Relaxed point defects in AlNSiC (Pmn21)

Each is one defect in a periodic cell, named by the atoms that it adds and removes. Nearby atoms may have rearranged, and its site needn't be the most stable one. Unless it was free, the lattice is the bulk crystal's, which may come from another functional.

One N vacancy (Al16C16N15Si16, charge -3), loosely relaxed in r2SCAN+rVV10:
63
Lattice="-6.1677 5.341 5.0319 -6.1677 5.341 -5.0319 -6.1677 -5.341 5.0319" pbc="T T T"
Al -7.557 4.858 -2.465
Si -9.193 7.533 -2.543
C -9.264 2.264 -0.68
C -6.17 2.302 -0.682
C -3.072 2.293 -0.676
C -9.235 7.625 -0.674
N -10.816 4.852 -0.576
N -7.823 4.791 -0.457
Al -9.309 0.431 0.042
Al -3.035 0.446 0.038
Al -6.174 0.453 0.032
Si -10.79 3.116 -0.023
Si -7.734 3.095 -0.007
Si -4.615 3.13 -0.044
Al -12.339 5.789 0.043
Si -10.789 8.469 -0.038
Al -12.304 0.396 0.103
Al -9.285 5.787 0.06
C -13.788 2.967 1.842
C -7.677 3.02 1.848
C -4.593 3.004 1.825
C -10.702 3.192 1.819
C -13.923 8.334 1.814
C -10.807 8.455 1.825
N -9.273 0.512 1.948
N -6.161 0.481 1.961
N -3.041 0.469 1.962
N -12.329 5.86 1.969
N -9.251 5.91 1.973
Al -11.201 -0.182 2.45
Al -4.597 -0.459 2.545
Si -12.132 2.124 2.542
Si -9.257 2.23 2.472
Si -6.143 2.214 2.486
Al -13.853 4.854 2.544
Al -7.702 4.905 2.488
Si -12.341 7.636 2.477
Si -9.27 7.636 2.489
Al -7.753 -0.432 2.553
Al -10.771 4.953 2.571
C -6.156 -3.06 4.318
C -9.262 2.291 4.343
C -6.164 2.283 4.35
C -12.33 2.405 4.421
N -16.928 4.798 4.352
N -7.728 4.819 4.392
N -10.769 -0.512 4.504
N -7.702 -0.506 4.488
N -13.895 4.867 4.47
N -10.775 4.874 4.497
Al -12.37 0.449 4.858
Si -7.678 -2.262 5.006
Al -9.267 0.436 5.042
Si -13.872 3.143 5.02
Si -10.789 3.133 5.028
Si -7.719 3.118 4.989
N -12.34 0.503 6.907
C -10.776 3.041 6.883
C -13.886 3.078 6.879
N -9.239 0.46 6.97
Al -10.807 -0.465 7.5
Si -12.337 2.215 7.491
Si -9.25 2.195 7.518

One N vacancy (Al16C16N15Si16, charge -1), relaxed in r2SCAN+rVV10:
63
Lattice="-6.1677 5.341 5.0319 -6.1677 5.341 -5.0319 -6.1677 -5.341 5.0319" pbc="T T T"
Al -7.544 5.003 -2.572
C -9.252 2.291 -0.677
C -6.165 2.287 -0.695
C -3.078 2.291 -0.678
C -9.237 7.628 -0.677
N -7.701 4.842 -0.587
N -10.794 4.827 -0.548
Si -7.705 3.117 -0.055
Si -4.626 3.118 -0.056
Al -12.331 0.329 0.016
Al -9.276 0.45 0.016
Al -6.165 0.447 0.032
Al -3.053 0.45 0.016
Si -10.809 3.078 -0.019
Al -12.333 5.781 0.032
Al -9.24 5.78 0.013
Si -10.788 8.453 -0.046
C -7.711 3.04 1.814
C -4.62 3.04 1.813
C -13.867 8.41 1.829
C -10.797 8.409 1.827
N -9.292 0.506 1.947
N -3.038 0.506 1.946
C -13.849 3.018 1.852
C -10.819 3.015 1.853
N -9.263 5.845 1.938
N -6.165 0.491 1.961
N -12.333 5.838 1.958
Al -10.953 -0.341 2.455
Si -9.261 2.23 2.486
Si -6.165 2.232 2.472
Si -3.07 2.23 2.485
Al -7.707 4.895 2.493
Si -12.333 7.583 2.47
Si -9.263 7.584 2.491
Al -7.738 -0.443 2.56
Al -4.592 -0.443 2.56
Al -13.871 4.884 2.551
Al -10.795 4.883 2.551
Si -12.335 2.192 2.681
C -6.165 -3.097 4.348
C -6.165 2.283 4.339
N -10.798 -0.498 4.442
C -9.26 2.289 4.356
N -16.914 4.804 4.378
N -7.749 4.804 4.38
N -7.704 -0.514 4.483
C -12.333 2.428 4.505
N -13.891 4.867 4.479
N -10.774 4.867 4.479
Si -7.689 -2.262 5.012
Al -9.258 0.439 5.044
Al -12.333 0.502 4.98
Si -7.709 3.112 4.987
Si -13.891 3.157 5.054
Si -10.775 3.157 5.054
N -12.333 0.506 6.942
C -13.892 3.063 6.903
C -10.774 3.063 6.903
N -9.235 0.506 6.969
Al -10.79 -0.446 7.524
Si -12.333 2.222 7.512
Si -9.235 2.244 7.524

One N vacancy (Al16C16N15Si16, charge -2, atomic moments summing to 0.4 μB), relaxed in r2SCAN+rVV10:
63
Lattice="-6.1677 5.341 5.0319 -6.1677 5.341 -5.0319 -6.1677 -5.341 5.0319" pbc="T T T"
Al -7.554 4.884 -2.543
Si -9.208 7.55 -2.545
C -9.254 2.28 -0.68
C -6.165 2.294 -0.691
C -3.074 2.292 -0.677
C -9.237 7.632 -0.676
N -10.802 4.842 -0.567
N -7.752 4.827 -0.538
Al -9.297 0.442 0.031
Al -3.044 0.448 0.029
Al -6.172 0.451 0.032
Si -10.795 3.102 -0.023
Si -7.712 3.112 -0.038
Si -4.618 3.123 -0.048
Al -12.334 5.785 0.037
Al -9.259 5.788 0.03
Si -10.791 8.464 -0.038
Al -12.339 0.361 0.069
C -7.69 3.034 1.824
C -4.601 3.018 1.822
C -10.743 3.131 1.832
C -13.906 8.345 1.812
C -10.803 8.444 1.829
N -9.3 0.512 1.949
C -13.804 2.982 1.853
N -6.168 0.485 1.961
N -3.031 0.481 1.959
N -12.329 5.849 1.963
N -9.253 5.884 1.95
Al -4.596 -0.451 2.549
Al -11.106 -0.234 2.468
Si -9.256 2.235 2.474
Si -6.153 2.223 2.477
Al -13.858 4.864 2.547
Al -7.708 4.902 2.491
Si -12.335 7.609 2.469
Si -9.267 7.616 2.488
Al -7.757 -0.434 2.557
Si -12.195 2.158 2.605
Al -10.777 4.93 2.561
C -6.157 -3.078 4.337
C -9.265 2.285 4.345
C -6.165 2.282 4.342
N -16.934 4.807 4.375
N -7.747 4.806 4.381
N -10.782 -0.507 4.488
N -7.703 -0.512 4.488
C -12.335 2.412 4.459
N -13.896 4.869 4.475
N -10.776 4.87 4.491
Al -12.341 0.478 4.942
Si -7.681 -2.265 5.013
Al -9.262 0.434 5.047
Si -10.784 3.143 5.039
Si -7.719 3.107 4.982
Si -13.882 3.152 5.035
N -12.338 0.506 6.932
C -10.776 3.049 6.892
C -13.888 3.074 6.89
N -9.241 0.473 6.975
Al -10.802 -0.46 7.52
Si -12.336 2.222 7.505
Si -9.248 2.208 7.52

One C vacancy (Al16C15N16Si16, charge -4), loosely relaxed in r2SCAN+rVV10:
63
Lattice="-6.1677 5.341 5.0319 -6.1677 5.341 -5.0319 -6.1677 -5.341 5.0319" pbc="T T T"
Al -7.676 4.923 -2.486
C -9.254 2.276 -0.685
C -6.167 2.265 -0.685
C -3.078 2.277 -0.683
C -9.277 7.666 -0.692
N -7.706 4.798 -0.578
N -10.782 4.863 -0.559
Al -9.242 0.427 0.021
Al -6.165 0.387 0.005
Al -3.091 0.428 0.021
Si -10.793 3.114 -0.022
Si -7.702 3.106 -0.048
Si -4.631 3.106 -0.048
Al -12.334 5.793 0.024
Al -9.186 5.824 0.007
Si -10.781 8.464 -0.042
N -12.334 0.437 1.85
C -7.703 3.043 1.821
C -4.629 3.043 1.821
C -13.88 3.06 1.823
C -10.788 3.057 1.821
C -13.874 8.394 1.829
C -10.795 8.394 1.829
N -12.334 5.843 1.943
N -9.246 5.849 1.94
N -9.261 0.509 1.95
N -6.167 0.5 1.957
N -3.072 0.51 1.951
Al -10.826 -0.419 2.546
Al -7.726 -0.449 2.541
Al -4.607 -0.45 2.539
Si -9.265 2.249 2.492
Si -6.166 2.231 2.479
Si -3.067 2.249 2.492
Al -7.7 4.9 2.517
Si -12.335 7.571 2.48
Si -9.238 7.588 2.478
Al -13.876 4.875 2.567
Al -10.791 4.873 2.568
Si -12.333 2.203 2.772
C -6.166 -3.026 4.334
C -9.224 2.325 4.339
C -6.167 2.299 4.348
N -16.956 4.845 4.446
N -7.712 4.845 4.447
N -10.795 -0.544 4.453
N -7.719 -0.477 4.474
N -13.895 4.874 4.459
N -10.772 4.883 4.455
Al -12.334 0.766 4.925
Si -13.652 2.905 4.944
Si -11.022 2.896 4.94
Al -6.167 -4.875 5.023
Si -7.707 -2.226 5.011
Al -9.316 0.484 5.039
Si -7.721 3.123 4.989
C -13.893 3.076 6.889
C -10.775 3.077 6.886
N -12.336 0.488 7.034
N -9.255 0.507 6.972
Al -10.803 -0.44 7.549
Si -12.333 2.237 7.478
Si -9.264 2.247 7.509

One C vacancy (Al16C15N16Si16, charge -2), loosely relaxed in r2SCAN+rVV10:
63
Lattice="-6.1677 5.341 5.0319 -6.1677 5.341 -5.0319 -6.1677 -5.341 5.0319" pbc="T T T"
Al -7.691 4.904 -2.498
C -9.22 2.276 -0.66
C -6.166 2.271 -0.68
C -3.112 2.278 -0.663
C -9.339 7.634 -0.691
N -7.691 4.879 -0.59
N -10.792 4.839 -0.534
Al -9.229 0.406 0.02
Al -6.167 0.396 0.034
Al -3.105 0.408 0.018
Si -10.791 3.095 -0.018
Si -7.683 3.154 -0.044
Si -4.65 3.155 -0.045
Al -12.334 5.788 0.044
Al -9.227 5.8 0.019
Si -10.813 8.464 -0.045
N -12.335 0.377 1.777
C -13.862 3.018 1.844
C -10.807 3.018 1.845
C -7.699 3.07 1.82
C -4.632 3.069 1.819
C -13.869 8.391 1.826
C -10.801 8.39 1.827
N -9.248 0.508 1.946
N -3.086 0.506 1.944
N -6.166 0.504 1.971
N -12.335 5.833 1.968
N -9.269 5.843 1.954
Al -10.81 -0.437 2.533
Si -12.335 2.049 2.516
Si -9.243 2.24 2.487
Si -6.166 2.247 2.478
Si -3.089 2.237 2.486
Al -7.686 4.935 2.476
Si -15.398 7.581 2.509
Si -12.335 7.572 2.485
Si -9.27 7.581 2.506
Al -7.726 -0.431 2.575
Al -4.607 -0.432 2.576
Al -13.869 4.852 2.554
Al -10.801 4.852 2.554
C -6.166 -3.037 4.341
C -9.163 2.296 4.343
C -6.165 2.287 4.348
N -10.81 -0.46 4.441
N -16.952 4.843 4.413
N -7.718 4.842 4.414
N -7.71 -0.501 4.498
N -13.852 4.765 4.475
N -10.816 4.766 4.474
Al -12.332 1.004 4.812
Al -6.167 -4.903 4.963
Si -7.709 -2.246 5.013
Si -7.685 3.122 4.986
Al -9.274 0.461 5.051
Si -13.91 2.964 5.064
Si -10.763 2.963 5.063
N -12.334 0.576 6.94
C -13.924 3.089 6.944
C -10.743 3.088 6.944
N -9.233 0.503 6.987
Al -10.815 -0.407 7.508
Si -12.334 2.266 7.505

One C vacancy (Al16C15N16Si16, charge -3, atomic moments summing to 0.4 μB), loosely relaxed in r2SCAN+rVV10:
63
Lattice="-6.1677 5.341 5.0319 -6.1677 5.341 -5.0319 -6.1677 -5.341 5.0319" pbc="T T T"
Al -7.682 4.913 -2.493
C -9.24 2.275 -0.672
C -6.166 2.266 -0.683
C -3.093 2.274 -0.672
C -9.303 7.655 -0.69
N -7.698 4.832 -0.586
N -10.784 4.855 -0.545
Al -9.236 0.417 0.021
Al -6.167 0.393 0.021
Al -3.098 0.416 0.021
Si -10.793 3.108 -0.02
Si -7.694 3.127 -0.047
Si -4.639 3.127 -0.046
Al -12.335 5.79 0.035
Al -9.2 5.815 0.013
Si -10.796 8.463 -0.044
N -12.335 0.408 1.804
C -13.867 3.035 1.836
C -10.802 3.034 1.836
C -7.703 3.055 1.821
C -4.63 3.055 1.821
C -13.873 8.391 1.828
C -10.795 8.391 1.828
N -9.255 0.509 1.949
N -3.078 0.508 1.949
N -9.259 5.846 1.947
N -6.167 0.503 1.965
N -12.335 5.838 1.956
Al -10.819 -0.428 2.539
Si -9.256 2.244 2.49
Si -6.166 2.241 2.479
Si -3.077 2.244 2.49
Al -7.693 4.918 2.496
Si -12.334 7.572 2.482
Si -9.251 7.584 2.493
Al -7.727 -0.44 2.559
Al -4.607 -0.44 2.559
Si -12.334 2.108 2.638
Al -13.872 4.863 2.56
Al -10.797 4.863 2.56
C -6.167 -3.029 4.34
C -9.196 2.314 4.341
C -6.166 2.292 4.348
N -10.802 -0.51 4.446
N -16.952 4.842 4.43
N -7.716 4.842 4.43
N -7.717 -0.486 4.486
N -13.877 4.822 4.469
N -10.793 4.821 4.467
Al -12.334 0.888 4.858
Al -6.167 -4.89 4.985
Si -7.708 -2.233 5.013
Al -9.301 0.474 5.045
Si -13.782 2.946 5.004
Si -10.886 2.944 5.004
Si -7.704 3.122 4.988
C -13.906 3.083 6.915
C -10.763 3.084 6.915
N -12.334 0.531 6.99
N -9.243 0.505 6.98
Al -10.809 -0.423 7.528
Si -12.334 2.25 7.495
Si -9.25 2.244 7.525

One Si vacancy (Al16C16N16Si15, charge -4), relaxed in r2SCAN+rVV10:
63
Lattice="-6.1677 5.341 5.0319 -6.1677 5.341 -5.0319 -6.1677 -5.341 5.0319" pbc="T T T"
Al -7.675 4.92 -2.505
C -9.243 2.272 -0.695
C -6.166 2.289 -0.686
C -3.09 2.272 -0.694
C -9.252 7.623 -0.682
N -7.723 4.821 -0.551
N -10.805 4.864 -0.595
Al -9.256 0.443 0.028
Al -6.167 0.432 0.016
Al -3.077 0.442 0.028
Si -10.779 3.115 0.015
Si -7.718 3.099 -0.02
Si -4.614 3.1 -0.019
Al -12.335 5.776 0.03
Al -9.26 5.772 0.039
Si -10.782 8.451 -0.028
Al -12.334 0.469 0.095
C -7.673 3.021 1.844
C -4.658 3.021 1.845
C -14.064 3.185 1.758
C -10.603 3.186 1.757
C -13.895 8.373 1.836
C -10.774 8.373 1.836
N -12.334 0.244 1.872
N -9.246 0.502 1.949
N -6.166 0.491 1.942
N -3.086 0.502 1.949
N -12.334 5.858 1.954
N -9.234 5.868 1.96
Al -10.825 -0.421 2.527
Al -7.719 -0.442 2.537
Al -4.614 -0.442 2.538
Si -6.166 2.217 2.486
Si -9.286 2.266 2.463
Si -3.046 2.265 2.464
Al -13.871 4.858 2.54
Al -10.798 4.857 2.54
Al -7.713 4.878 2.532
Si -12.335 7.586 2.474
Si -9.245 7.577 2.489
C -6.167 -3.04 4.336
C -9.248 2.28 4.349
N -7.695 -0.477 4.436
C -6.167 2.287 4.357
N -16.947 4.831 4.448
N -7.722 4.832 4.447
N -10.779 -0.52 4.481
C -12.333 2.282 4.516
N -13.88 4.847 4.477
N -10.789 4.847 4.476
Si -7.721 -2.226 5.048
Al -12.335 0.478 5.019
Si -13.832 3.076 4.987
Si -10.834 3.076 4.987
Si -7.72 3.111 5.004
Al -9.241 0.431 5.07
C -13.899 3.075 6.882
C -10.769 3.076 6.881
N -12.335 0.477 6.993
N -9.267 0.525 6.991
Si -12.334 2.238 7.487
Si -9.256 2.235 7.52
Al -10.789 -0.462 7.564

One interstitial N atom (Al16C16N17Si16, charge +3), loosely relaxed in r2SCAN+rVV10:
65
Lattice="-6.1677 5.341 5.0319 -6.1677 5.341 -5.0319 -6.1677 -5.341 5.0319" pbc="T T T"
Al -7.708 4.964 -2.613
C -9.263 2.264 -0.691
C -6.153 2.265 -0.691
C -3.086 2.262 -0.68
N -7.707 4.929 -0.738
C -9.252 7.622 -0.68
Si -7.708 3.205 -0.573
N -10.783 4.803 -0.542
Al -12.298 0.434 0.04
Al -9.242 0.413 0.035
Al -6.174 0.413 0.035
Al -3.118 0.435 0.04
Si -10.793 3.083 -0.026
Si -4.622 3.084 -0.027
Al -9.25 5.783 -0.002
Si -10.758 8.448 -0.001
Al -12.334 5.71 0.073
C -7.714 3.345 1.312
C -13.875 3.031 1.832
C -4.65 3.019 1.85
C -10.788 8.359 1.845
N -12.303 0.501 1.933
N -3.112 0.5 1.933
C -10.764 3.019 1.85
N -9.26 5.818 1.941
C -13.876 8.37 1.879
N -9.267 0.442 1.982
N -6.151 0.442 1.983
N -12.332 5.796 1.978
N -7.706 2.59 2.258
Si -12.309 7.512 2.45
Si -12.352 2.216 2.494
Si -3.064 2.216 2.493
Si -9.253 7.574 2.493
Al -10.829 -0.513 2.565
Al -7.709 -0.506 2.579
Al -4.589 -0.511 2.565
Al -13.876 4.858 2.576
Al -10.789 4.864 2.568
Si -9.484 2.023 2.657
Si -5.93 2.023 2.656
Al -7.708 5.172 2.669
C -6.163 -3.08 4.353
C -9.275 2.247 4.433
C -6.14 2.245 4.432
C -12.331 2.283 4.353
N -10.801 -0.537 4.49
N -7.708 -0.533 4.486
N -16.954 4.818 4.483
N -13.876 4.82 4.498
N -10.798 4.818 4.483
N -7.708 4.802 4.493
Si -7.708 -2.265 5.005
Al -12.333 0.443 5.03
Si -13.876 3.088 5.007
Si -10.825 3.108 5.031
Si -7.707 3.075 5.035
Al -9.25 0.37 5.104
C -13.876 3.018 6.871
C -10.796 3.019 6.877
N -12.324 0.477 6.974
N -9.251 0.455 7.01
Si -12.331 2.233 7.525
Si -9.275 2.171 7.482
Al -10.794 -0.477 7.6

One interstitial N atom (Al16C16N17Si16, charge -1), loosely relaxed in r2SCAN+rVV10:
65
Lattice="-6.1677 5.341 5.0319 -6.1677 5.341 -5.0319 -6.1677 -5.341 5.0319" pbc="T T T"
Al -7.738 4.876 -2.521
C -6.109 2.259 -0.772
C -9.22 2.308 -0.654
C -3.076 2.303 -0.689
C -9.268 7.629 -0.68
N -7.727 4.86 -0.626
N -10.79 4.831 -0.538
Si -7.603 3.133 -0.106
Al -3.098 0.447 0.014
Al -12.354 0.451 0.022
Al -9.259 0.472 0.032
Al -6.165 0.455 0.022
Si -10.792 3.104 0.019
Si -4.622 3.095 -0.037
Al -12.335 5.773 0.034
Si -10.803 8.465 -0.039
Al -9.249 5.775 0.05
C -7.223 3.231 1.637
C -4.561 3.043 1.826
C -13.937 3.061 1.839
C -13.888 8.367 1.811
C -10.805 8.44 1.813
N -3.097 0.499 1.941
C -11.03 3.035 1.863
N -8.642 3.451 1.927
N -12.33 5.831 1.937
N -12.383 0.496 1.952
N -6.147 0.483 1.964
N -9.29 0.551 1.972
N -9.272 5.964 1.951
Si -12.316 7.558 2.433
Si -12.467 2.217 2.513
Si -6.063 2.216 2.49
Si -3.085 2.227 2.486
Al -10.75 4.875 2.524
Al -7.74 4.946 2.527
Si -9.263 7.638 2.481
Al -4.616 -0.456 2.565
Al -10.84 -0.434 2.552
Al -7.724 -0.387 2.559
Si -9.548 2.226 2.568
Al -13.881 4.898 2.552
C -6.172 2.276 4.348
C -6.173 -3.038 4.357
C -9.31 2.245 4.398
C -12.378 2.278 4.381
N -10.821 -0.507 4.483
N -7.726 -0.49 4.485
N -10.797 4.825 4.469
N -7.722 4.831 4.462
N -16.974 4.853 4.465
N -13.887 4.85 4.481
Si -7.716 -2.227 5.009
Si -13.902 3.121 5.018
Si -10.826 3.105 5.029
Si -7.738 3.095 4.97
Al -12.374 0.426 5.094
Al -9.28 0.421 5.101
C -13.89 3.12 6.879
C -10.792 3.066 6.89
N -9.273 0.494 7.015
N -12.351 0.586 7.004
Si -9.259 2.224 7.533
Si -12.35 2.284 7.531
Al -10.847 -0.452 7.568

One interstitial N atom (Al16C16N17Si16, charge -3), loosely relaxed in r2SCAN+rVV10:
65
Lattice="-6.1677 5.341 5.0319 -6.1677 5.341 -5.0319 -6.1677 -5.341 5.0319" pbc="T T T"
Al -7.708 4.907 -2.396
C -9.294 2.279 -0.758
C -6.12 2.282 -0.761
C -3.094 2.316 -0.701
C -9.296 7.595 -0.682
N -7.708 4.941 -0.557
N -10.692 4.786 -0.443
Al -12.287 0.478 0.033
Al -3.131 0.478 0.033
Si -10.757 3.08 -0.01
Si -4.659 3.083 -0.011
Si -10.766 8.51 -0.001
Al -9.196 5.763 0.063
Si -7.705 2.526 0.198
N -7.702 0.784 0.737
C -13.877 2.862 1.777
C -10.761 8.451 1.841
C -10.78 3.026 1.857
C -4.638 3.028 1.857
N -12.284 5.897 1.858
C -13.874 8.442 1.877
N -12.308 0.468 1.952
N -3.109 0.468 1.952
C -7.708 3.089 1.97
Al -13.878 4.836 2.032
N -9.233 5.891 1.983
Al -7.708 -0.224 2.258
Si -12.318 7.6 2.43
Si -12.32 2.185 2.486
Si -3.1 2.185 2.487
Al -10.797 4.92 2.466
Si -9.236 7.637 2.471
Al -7.707 4.948 2.579
Al -10.837 -0.46 2.674
Al -4.581 -0.459 2.676
N -9.336 0.537 2.719
N -6.083 0.536 2.729
Si -9.259 2.274 2.657
Si -6.159 2.274 2.658
N -13.878 4.576 3.909
C -6.156 -3.025 4.331
C -12.287 2.255 4.349
N -16.908 4.868 4.438
N -10.844 4.868 4.436
C -9.243 2.474 4.48
C -6.174 2.477 4.481
N -7.709 4.943 4.505
N -10.89 -0.552 4.586
Al -15.232 5.704 4.634
Al -12.52 5.704 4.619
N -7.708 -0.526 4.812
Al -9.288 0.486 4.799
Al -6.128 0.486 4.792
Si -13.876 3.079 4.849
Si -7.709 -2.265 5.001
Si -10.817 3.17 5.031
Al -12.387 0.423 5.095
Si -7.709 3.234 5.085
C -13.876 3.143 6.786
N -9.302 0.561 6.887
C -10.822 3.111 6.874
N -12.349 0.551 7.015
Al -10.786 -0.419 7.499
Si -12.347 2.297 7.503
Si -9.264 2.262 7.464

One interstitial N atom (Al16C16N17Si16, charge -2, atomic moments summing to 0.7 μB), relaxed in r2SCAN+rVV10:
65
Lattice="-6.1677 5.341 5.0319 -6.1677 5.341 -5.0319 -6.1677 -5.341 5.0319" pbc="T T T"
Al -7.708 4.909 -2.453
C -9.259 2.312 -0.748
C -6.156 2.312 -0.748
C -3.099 2.3 -0.692
C -9.276 7.589 -0.682
N -10.695 4.787 -0.464
N -7.709 4.837 -0.531
Al -9.097 0.431 -0.282
Al -6.32 0.431 -0.284
Al -12.293 0.468 0.031
Al -3.123 0.468 0.031
Si -10.768 3.085 -0.011
Si -7.708 3.061 -0.023
Si -4.648 3.086 -0.012
Si -10.766 8.507 -0.01
Al -9.23 5.773 0.078
N -7.708 0.459 0.854
C -13.876 2.938 1.783
C -4.624 3.036 1.85
N -12.304 5.889 1.834
C -10.766 8.432 1.836
C -10.791 3.036 1.85
C -7.708 3.045 1.862
C -13.876 8.437 1.868
N -12.331 0.48 1.958
N -3.086 0.481 1.958
N -9.242 5.855 1.985
Al -13.876 4.873 2.163
Si -12.321 7.588 2.423
Al -7.708 -0.364 2.496
Si -12.326 2.206 2.483
Si -3.09 2.206 2.484
Al -10.819 4.913 2.483
Si -9.241 7.603 2.48
Si -9.262 2.271 2.608
Si -6.154 2.271 2.608
Al -7.708 4.905 2.579
Al -10.844 -0.463 2.653
Al -4.572 -0.463 2.653
N -9.365 0.55 2.679
N -6.052 0.55 2.679
N -13.877 4.629 4.016
C -6.15 -3.041 4.34
C -12.307 2.249 4.35
C -9.24 2.48 4.445
C -6.176 2.48 4.446
N -16.897 4.883 4.451
N -10.854 4.883 4.451
N -7.708 4.93 4.495
N -10.889 -0.554 4.567
N -7.708 -0.542 4.602
Al -9.29 0.495 4.781
Al -6.126 0.495 4.781
Si -13.876 3.086 4.91
Si -7.708 -2.259 4.987
Si -10.818 3.167 5.022
Al -12.355 0.432 5.11
Si -7.708 3.223 5.068
C -13.876 3.062 6.826
N -9.28 0.548 6.865
C -10.817 3.091 6.869
N -12.342 0.514 7.017
Al -10.764 -0.428 7.515
Si -9.263 2.247 7.455
Si -12.343 2.262 7.512

One interstitial C atom (Al16C17N16Si16, charge +2), loosely relaxed in r2SCAN+rVV10:
65
Lattice="-6.1677 5.341 5.0319 -6.1677 5.341 -5.0319 -6.1677 -5.341 5.0319" pbc="T T T"
Al -7.707 4.869 -2.523
C -9.254 2.291 -0.682
C -6.166 2.293 -0.686
C -3.079 2.291 -0.682
C -9.239 7.641 -0.676
N -7.73 4.807 -0.583
N -10.79 4.857 -0.549
Si -10.78 3.131 -0.065
Al -9.298 0.488 0.04
Al -6.166 0.472 0.043
Al -3.035 0.487 0.039
Si -7.718 3.075 -0.034
Si -4.614 3.075 -0.033
Al -12.335 5.79 0.046
Al -9.243 5.789 0.034
Si -10.813 8.44 -0.036
N -12.334 0.4 1.784
C -13.88 3.046 1.812
C -10.788 3.046 1.811
C -7.71 3.046 1.828
C -4.622 3.046 1.828
C -13.876 8.37 1.825
C -10.792 8.37 1.825
N -9.262 0.511 1.967
N -6.166 0.499 1.956
N -3.071 0.511 1.966
N -12.335 5.833 1.97
N -9.251 5.838 1.95
Si -12.334 2.119 2.11
Al -10.794 -0.472 2.509
Si -9.254 2.236 2.481
Si -6.167 2.231 2.478
Si -3.078 2.236 2.481
Al -13.875 4.896 2.535
Al -10.794 4.896 2.535
Al -7.733 4.881 2.539
Si -9.28 7.549 2.504
Si -15.388 7.55 2.504
Si -12.334 7.565 2.483
Al -7.712 -0.403 2.577
Al -4.621 -0.403 2.578
C -12.335 1.827 3.954
C -6.166 2.279 4.34
C -6.167 -3.053 4.355
N -10.77 -0.534 4.449
C -9.262 2.3 4.356
N -16.942 4.818 4.439
N -7.726 4.817 4.439
N -7.71 -0.485 4.483
N -13.914 4.902 4.477
N -10.754 4.901 4.477
C -12.334 2.779 4.773
Al -6.167 -4.958 4.943
Si -7.721 -2.21 4.967
Si -7.687 3.098 4.996
Al -12.334 0.176 5.13
Al -9.257 0.447 5.066
Si -14.097 3.295 5.141
Si -10.571 3.294 5.141
C -13.911 3.072 6.933
C -10.757 3.072 6.934
N -12.334 0.507 6.983
N -9.25 0.498 6.982
Si -12.334 2.24 7.526
Al -10.768 -0.46 7.57

One interstitial C atom (Al16C17N16Si16, charge +4), loosely relaxed in r2SCAN+rVV10:
65
Lattice="-6.1677 5.341 5.0319 -6.1677 5.341 -5.0319 -6.1677 -5.341 5.0319" pbc="T T T"
Al -7.694 5.089 -2.614
Si -9.207 7.559 -2.51
Si -7.85 3.18 -1.058
C -9.333 2.226 -0.77
C -3.137 2.265 -0.664
N -7.735 4.872 -0.715
C -9.242 7.595 -0.659
N -10.775 4.793 -0.555
C -6.354 2.367 -0.226
Al -9.243 0.431 0.045
Al -3.132 0.442 0.032
Al -12.304 0.454 0.019
Si -10.81 3.077 -0.035
Al -9.258 5.755 0.034
Si -10.705 8.488 -0.018
Al -6.188 0.323 0.138
Si -4.568 3.14 0.083
C -7.061 2.694 0.864
C -13.856 3.028 1.846
C -10.754 3.045 1.832
Si -12.296 7.495 1.832
N -12.279 0.515 1.919
N -3.119 0.51 1.929
C -4.592 3.021 1.941
N -12.345 5.787 1.939
C -10.764 8.395 1.85
N -9.241 0.482 1.981
C -7.657 2.995 1.98
N -9.248 5.812 1.966
C -13.907 8.389 1.994
N -6.143 0.446 2.074
Si -9.329 2.148 2.545
Si -12.312 2.231 2.485
Si -9.25 7.544 2.504
Al -10.801 -0.464 2.57
Al -7.724 -0.505 2.581
Al -4.583 -0.517 2.568
Al -13.893 4.857 2.572
Al -10.785 4.877 2.562
Al -7.708 4.964 2.6
Si -5.982 2.086 2.704
C -6.192 -3.066 4.346
C -12.342 2.26 4.341
C -9.264 2.272 4.39
N -7.745 -0.553 4.48
N -10.826 -0.547 4.495
N -16.95 4.831 4.482
N -13.879 4.823 4.497
N -10.826 4.836 4.48
N -7.72 4.827 4.514
C -6.174 2.259 4.564
Si -7.73 -2.274 5.02
Al -6.181 0.276 5.033
Si -13.875 3.072 5.016
Si -10.838 3.092 4.994
Si -7.783 3.144 5.013
Al -12.362 0.423 5.052
Al -9.265 0.394 5.057
C -10.836 3.024 6.833
C -13.896 3.022 6.875
N -9.266 0.435 6.958
N -12.349 0.467 6.986
Si -9.408 2.102 7.445
Si -12.367 2.214 7.517
Al -10.807 -0.464 7.603
